Relaxed structures: P6/mmm NdGa2(0001) on Fm-3m Rb2Se(111)

7 cells of NdGa2(0001) on 4 of Rb2Se(111), with [1-540] along [10-1]; the film is strained by +0.9% and +0.9% in the plane and −1.1% along its normal. The learned potential PET-MAD placed the film on the substrate, for up to three pairs of terminations. DFT then relaxed up to 6 Å on each side of the interface, with the rest of the substrate held and the rest of the film rigid, and the same atoms of each slab alone.

The interface (42 Ga, 21 Nd, 32 Rb and 16 Se atoms), relaxed in r2SCAN+rVV10:
111
Lattice="11.3034 0 0 -5.6517 9.789 0 0 0 43.2" pbc="T T F"
Rb -0.002 3.27 7.204
Rb 5.649 3.27 7.204
Rb -2.828 8.164 7.204
Rb 2.823 8.164 7.204
Se -0.002 0.01 8.376
Se 5.649 0.01 8.376
Se -2.828 4.905 8.376
Se 2.823 4.905 8.376
Rb 2.827 1.638 9.583
Rb 8.478 1.638 9.583
Rb 0.001 6.532 9.583
Rb 5.653 6.532 9.583
Rb 0 0 11.878
Rb 5.652 0 11.878
Rb -2.826 4.894 11.878
Rb 2.826 4.894 11.878
Se 2.826 1.632 13.032
Se 8.477 1.632 13.032
Se 0 6.526 13.032
Se 5.652 6.526 13.032
Rb 0 3.263 14.186
Rb 5.652 3.263 14.186
Rb -2.826 8.158 14.186
Rb 2.826 8.158 14.186
Rb 2.826 1.632 16.493
Rb 8.477 1.632 16.493
Rb 0 6.526 16.493
Rb 5.652 6.526 16.493
Se 0 3.263 17.647
Se 5.652 3.263 17.647
Se -2.826 8.158 17.647
Se 2.826 8.158 17.647
Rb 0 0 18.8
Rb 5.652 0 18.8
Rb -2.826 4.894 18.8
Rb 2.826 4.894 18.8
Rb -2.484 7.838 20.948
Rb 2.688 8.065 20.928
Rb 0.128 3.393 21.137
Rb 5.455 3.442 21.098
Rb 8.386 1.708 22.194
Rb 2.772 1.285 22.537
Se 0.059 9.745 22.629
Se 8.449 4.9 22.697
Rb 5.619 6.779 22.832
Rb 0.159 6.474 23.09
Se 3.03 4.501 23.546
Se -0.214 0.685 23.653
Nd -0.864 9.581 25.521
Nd 1.413 2.584 25.625
Nd 5.344 3.965 25.62
Nd -1.969 5.26 25.556
Nd 8.895 1.071 25.697
Nd 2.419 6.598 25.707
Nd 6.296 8.393 25.711
Ga -0.16 7.205 27.405
Ga 3.886 2.086 27.479
Ga 7.894 3.462 27.549
Ga 0.636 4.876 27.509
Ga 7.112 5.817 27.546
Ga -2.564 7.685 27.491
Ga 1.457 9.06 27.525
Ga 2.282 0.252 27.609
Ga 6.302 1.607 27.576
Ga -0.984 3.025 27.581
Ga 4.723 6.271 27.579
Ga 3.888 8.611 27.637
Ga 3.067 4.411 27.748
Ga -0.143 0.705 27.757
Nd 5.499 3.944 29.747
Nd -1.767 5.346 29.719
Nd 2.26 6.748 29.746
Nd -0.961 9.543 29.715
Nd 8.71 1.159 29.76
Nd 1.466 2.561 29.761
Nd 6.308 8.136 29.76
Ga 2.265 0.222 31.787
Ga -0.157 0.688 31.787
Ga 6.302 1.62 31.787
Ga 3.88 2.086 31.787
Ga -0.964 3.019 31.787
Ga 7.917 3.485 31.787
Ga 3.073 4.417 31.787
Ga 0.651 4.883 31.787
Ga 7.11 5.816 31.787
Ga 4.687 6.282 31.787
Ga -0.157 7.214 31.787
Ga -2.579 7.68 31.787
Ga 3.88 8.612 31.787
Ga 1.458 9.079 31.787
Nd 8.731 1.154 33.999
Nd 1.465 2.553 33.999
Nd 5.502 3.951 33.999
Nd -1.765 5.349 33.999
Nd 2.272 6.748 33.999
Nd 6.309 8.146 33.999
Nd -0.957 9.545 33.999
Ga 2.268 0.214 35.897
Ga -0.155 0.679 35.898
Ga 6.305 1.612 35.897
Ga 3.881 2.078 35.898
Ga -0.961 3.01 35.897
Ga 7.918 3.476 35.898
Ga 3.076 4.409 35.897
Ga 0.652 4.875 35.898
Ga 7.113 5.807 35.897
Ga 4.689 6.273 35.898
Ga -0.154 7.206 35.897
Ga -2.578 7.671 35.898
Ga 3.883 8.604 35.897
Ga 1.459 9.07 35.898

The strained slab of P6/mmm NdGa2(0001) alone (42 Ga and 21 Nd atoms), relaxed in r2SCAN+rVV10:
63
Lattice="11.3034 0 0 -5.6517 9.789 0 0 0 24" pbc="T T F"
Nd 8.737 1.147 7.009
Nd 1.47 2.546 7.008
Nd 5.506 3.945 7.008
Nd -1.759 5.342 7.009
Nd 2.278 6.739 7.008
Nd 6.314 8.139 7.009
Nd -0.952 9.536 7.008
Ga -0.142 0.676 8.847
Ga 3.895 2.074 8.839
Ga 7.93 3.472 8.846
Ga 0.666 4.871 8.847
Ga 4.702 6.27 8.847
Ga -2.564 7.669 8.845
Ga 1.472 9.067 8.841
Ga 2.273 0.215 8.964
Ga 6.309 1.613 8.968
Ga -0.957 3.011 8.959
Ga 3.08 4.409 8.965
Ga 7.117 5.808 8.96
Ga -0.149 7.207 8.962
Ga 3.887 8.605 8.961
Nd 8.732 1.146 11.105
Nd 1.465 2.545 11.106
Nd 5.502 3.943 11.106
Nd -1.764 5.341 11.105
Nd 2.273 6.74 11.106
Nd 6.31 8.139 11.105
Nd -0.957 9.537 11.106
Ga 2.272 0.216 13.15
Ga -0.15 0.682 13.15
Ga 6.309 1.614 13.15
Ga 3.887 2.08 13.15
Ga -0.958 3.013 13.15
Ga 7.924 3.479 13.15
Ga 3.079 4.411 13.15
Ga 0.657 4.877 13.15
Ga 7.116 5.81 13.15
Ga 4.694 6.276 13.15
Ga -0.15 7.208 13.15
Ga -2.572 7.674 13.15
Ga 3.887 8.607 13.15
Ga 1.464 9.073 13.15
Nd 8.738 1.148 15.362
Nd 1.471 2.547 15.362
Nd 5.508 3.945 15.362
Nd -1.758 5.344 15.362
Nd 2.279 6.742 15.362
Nd 6.315 8.14 15.362
Nd -0.951 9.539 15.362
Ga 2.275 0.208 17.26
Ga -0.149 0.673 17.261
Ga 6.312 1.606 17.26
Ga 3.888 2.072 17.261
Ga -0.955 3.005 17.26
Ga 7.925 3.47 17.261
Ga 3.082 4.403 17.26
Ga 0.659 4.869 17.261
Ga 7.119 5.801 17.26
Ga 4.696 6.267 17.261
Ga -0.147 7.2 17.26
Ga -2.571 7.666 17.261
Ga 3.89 8.598 17.26
Ga 1.466 9.064 17.261

The interface (42 Ga, 21 Nd, 32 Rb and 16 Se atoms), relaxed in r2SCAN+rVV10:
111
Lattice="11.3034 0 0 -5.6517 9.789 0 0 0 43.2" pbc="T T F"
Rb -0.002 3.27 6.608
Rb 5.649 3.27 6.608
Rb -2.828 8.164 6.608
Rb 2.823 8.164 6.608
Se -0.002 0.01 7.78
Se 5.649 0.01 7.78
Se -2.828 4.905 7.78
Se 2.823 4.905 7.78
Rb 2.827 1.638 8.987
Rb 8.478 1.638 8.987
Rb 0.001 6.532 8.987
Rb 5.653 6.532 8.987
Rb 0 0 11.283
Rb 5.652 0 11.283
Rb -2.826 4.894 11.283
Rb 2.826 4.894 11.283
Se 2.826 1.632 12.436
Se 8.477 1.632 12.436
Se 0 6.526 12.436
Se 5.652 6.526 12.436
Rb 0 3.263 13.59
Rb 5.652 3.263 13.59
Rb -2.826 8.158 13.59
Rb 2.826 8.158 13.59
Rb 2.826 1.632 15.897
Rb 8.477 1.632 15.897
Rb 0 6.526 15.897
Rb 5.652 6.526 15.897
Se 0 3.263 17.051
Se 5.652 3.263 17.051
Se -2.826 8.158 17.051
Se 2.826 8.158 17.051
Rb 0 0 18.205
Rb 5.652 0 18.205
Rb -2.826 4.894 18.205
Rb 2.826 4.894 18.205
Rb 5.617 3.275 20.452
Rb -0.009 3.299 20.679
Rb -2.856 8.159 20.67
Rb 2.776 8.169 20.709
Se 5.577 0 21.525
Se -2.825 4.91 21.535
Se 2.8 4.934 21.528
Se 11.19 0.032 22.72
Rb 2.967 1.788 22.828
Rb 8.204 1.765 22.778
Rb 5.67 6.266 22.838
Rb -0.066 6.569 22.885
Ga 10.978 0.12 25.237
Ga 0.482 4.322 25.839
Ga -1.946 4.776 25.807
Ga -2.77 7.124 25.814
Ga 1.278 8.538 25.843
Ga 8.56 0.583 25.937
Ga 1.261 1.989 25.933
Ga 5.303 3.389 25.901
Ga 2.084 6.204 25.901
Ga -1.167 8.984 25.874
Ga 7.712 2.928 25.994
Ga 4.507 5.709 26.039
Ga 6.118 7.599 25.968
Ga 3.709 1.548 26.078
Nd 6.134 1.036 27.75
Nd -1.134 2.438 27.685
Nd 6.964 5.266 27.737
Nd -0.355 6.648 27.714
Nd 3.719 8.096 27.7
Nd -3.609 9.451 27.693
Nd 2.859 3.876 27.758
Ga 10.963 0.131 29.866
Ga 8.541 0.597 29.866
Ga 3.696 1.53 29.866
Ga 1.274 1.996 29.866
Ga 7.733 2.928 29.866
Ga 5.311 3.394 29.866
Ga 0.467 4.327 29.866
Ga -1.955 4.793 29.866
Ga 4.504 5.725 29.866
Ga 2.082 6.191 29.866
Ga -2.763 7.123 29.866
Ga 6.119 7.59 29.866
Ga 1.274 8.522 29.866
Ga -1.148 8.988 29.866
Nd 6.127 1.065 32.057
Nd -1.14 2.463 32.057
Nd 2.897 3.862 32.057
Nd 6.934 5.26 32.057
Nd -0.333 6.659 32.057
Nd 3.704 8.057 32.057
Nd -3.562 9.455 32.057
Ga 10.964 0.129 34.398
Ga 8.544 0.595 34.363
Ga 3.698 1.527 34.398
Ga 1.277 1.993 34.363
Ga 7.735 2.926 34.398
Ga 5.314 3.391 34.363
Ga 0.468 4.324 34.398
Ga -1.952 4.79 34.363
Ga 4.505 5.723 34.398
Ga 2.084 6.188 34.363
Ga -2.761 7.121 34.398
Ga 6.121 7.587 34.363
Ga 1.276 8.52 34.398
Ga -1.145 8.985 34.363
Nd 6.121 1.066 36.315
Nd -1.146 2.464 36.315
Nd 2.891 3.863 36.315
Nd 6.928 5.261 36.315
Nd -0.339 6.66 36.315
Nd 3.698 8.058 36.315
Nd -3.568 9.456 36.315

The strained slab of P6/mmm NdGa2(0001) alone (42 Ga and 21 Nd atoms), relaxed in r2SCAN+rVV10:
63
Lattice="11.3034 0 0 -5.6517 9.789 0 0 0 24" pbc="T T F"
Ga 0.426 4.349 6.849
Ga -2.803 7.146 6.849
Ga 1.233 8.544 6.85
Ga 10.922 0.154 6.851
Ga 8.498 0.615 6.852
Ga 3.656 1.552 6.85
Ga 1.232 2.013 6.852
Ga 7.692 2.95 6.85
Ga 5.269 3.412 6.852
Ga -1.998 4.81 6.851
Ga 4.463 5.747 6.851
Ga 2.039 6.208 6.851
Ga 6.076 7.607 6.852
Ga -1.19 9.005 6.851
Nd 6.077 1.083 8.664
Nd -1.189 2.482 8.664
Nd 2.847 3.88 8.664
Nd 6.885 5.279 8.664
Nd -0.382 6.677 8.664
Nd 3.654 8.076 8.664
Nd -3.611 9.474 8.664
Ga 10.92 0.152 10.828
Ga 8.498 0.618 10.828
Ga 3.654 1.55 10.828
Ga 1.232 2.017 10.828
Ga 7.691 2.949 10.828
Ga 5.269 3.415 10.828
Ga 0.424 4.347 10.828
Ga -1.998 4.814 10.828
Ga 4.461 5.746 10.828
Ga 2.039 6.212 10.828
Ga -2.805 7.144 10.828
Ga 6.076 7.61 10.828
Ga 1.232 8.543 10.828
Ga -1.19 9.009 10.828
Nd 6.084 1.086 13.018
Nd -1.183 2.484 13.018
Nd 2.854 3.882 13.018
Nd 6.891 5.281 13.018
Nd -0.375 6.679 13.018
Nd 3.662 8.078 13.018
Nd -3.605 9.476 13.018
Ga 8.501 0.615 15.325
Ga 1.235 2.014 15.325
Ga 5.271 3.412 15.325
Ga -1.995 4.811 15.325
Ga 2.042 6.209 15.325
Ga 6.079 7.607 15.325
Ga -1.188 9.006 15.325
Ga 10.922 0.15 15.36
Ga 3.655 1.548 15.36
Ga 7.692 2.947 15.36
Ga 0.426 4.345 15.36
Ga 4.463 5.743 15.36
Ga -2.804 7.142 15.36
Ga 1.233 8.54 15.36
Nd 6.078 1.087 17.276
Nd -1.189 2.485 17.276
Nd 2.848 3.884 17.276
Nd 6.885 5.282 17.276
Nd -0.381 6.68 17.276
Nd 3.656 8.079 17.276
Nd -3.611 9.477 17.276
